Relaxed crystal structures

Cs6O2Te (P31m), relaxed in r2SCAN+rVV10:
{"group": "P31m", "cell": {"a": 7.496, "c": 7.6}, "sites": [["Cs", "3c", 0.4243, 0, 0], ["Cs", "3c", 0.537, 0, 0.4654], ["O", "2b", "1/3", "2/3", 0.2279], ["Te", "1a", 0, 0, 0.7024]]}

TeO2 (Pmc21), relaxed in r2SCAN+rVV10:
{"group": "Pmc2_1", "cell": {"a": 5.342, "b": 4.35, "c": 7.772}, "sites": [["Te", "2a", 0, 0.2182, 0], ["Te", "2b", 0.5, 0.6172, 0.1378], ["O", "2a", 0, 0.8069, 1.0589], ["O", "2b", 0.5, 0.2825, -0.1298], ["O", "4c", 0.2505, 0.2984, 0.1754]]}

TeO2 (P21), no spin, relaxed in r2SCAN+rVV10:
{"group": "P2_1", "cell": {"a": 4.502, "b": 7.446, "c": 5.526, "beta": 99.26}, "sites": [["Te", "2a", 0.1791, 0, 0.0826], ["Te", "2a", 0.2154, 0.3734, 0.4611], ["O", "2a", 0.0949, 0.5672, 0.2399], ["O", "2a", 0.1615, 0.5325, 0.7558], ["O", "2a", 0.2793, 0.2443, 0.1119], ["O", "2a", 0.3817, 0.9493, 0.4745]]}

TeO2 (P21), relaxed in r2SCAN+rVV10:
{"group": "P2_1", "cell": {"a": 4.503, "b": 7.446, "c": 5.526, "beta": 99.26}, "sites": [["Te", "2a", 0.1791, 0, 0.0827], ["Te", "2a", 0.2154, 0.3734, 0.4611], ["O", "2a", 0.0949, 0.5673, 0.2399], ["O", "2a", 0.1615, 0.5326, 0.7558], ["O", "2a", 0.2793, 0.2443, 0.1118], ["O", "2a", 0.3817, 0.9494, 0.4746]]}

Te3O7 (P-1), relaxed in r2SCAN+rVV10:
{"group": "P-1", "cell": {"a": 4.819, "b": 5.17, "c": 6.838, "alpha": 83.4, "beta": 89.47, "gamma": 62.35}, "sites": [["Te", "1a", 0, 0, 0], ["Te", "2i", 0.3347, 0.3088, 0.3204], ["O", "1g", 0, 0.5, 0.5], ["O", "2i", 0.0296, 0.2628, 0.1766], ["O", "2i", 0.3062, 0.6555, 0.1753], ["O", "2i", 0.3254, 0.9919, 0.8511]]}

TeO2 (P21/c), relaxed in PBEsol:
{"group": "P2_1/c", "cell": {"a": 6.105, "b": 5.388, "c": 5.703, "beta": 101.7}, "sites": [["Te", "4e", 0.2395, 0.0215, 0.674], ["O", "4e", 0.0538, 0.6627, 0.8592], ["O", "4e", 0.3529, 0.2436, 0.9719]]}

TeO2 (C2/c), relaxed in PBEsol:
{"group": "C2/c", "cell": {"a": 7.04, "b": 5.24, "c": 5.305, "beta": 101.26}, "sites": [["Te", "4e", 0, 0.167, 0.25], ["O", "8f", 0.1621, 0.9236, 0.1161]]}

TeO2 (C2/c), no spin, relaxed in r2SCAN+rVV10:
{"group": "C2/c", "cell": {"a": 7.236, "b": 4.925, "c": 5.256, "beta": 101}, "sites": [["Te", "4e", 0, 0.1785, 0.25], ["O", "8f", 0.1559, 0.9209, 0.1155]]}

TeO2 (P21/c), relaxed in r2SCAN+rVV10:
{"group": "P2_1/c", "cell": {"a": 4.455, "b": 4.878, "c": 10.089, "beta": 92.83}, "sites": [["Te", "4e", 0.8427, 0.9872, 0.1353], ["O", "4e", 0.1053, 0.2209, 0.0464], ["O", "4e", 0.8416, 0.2848, 0.2789]]}
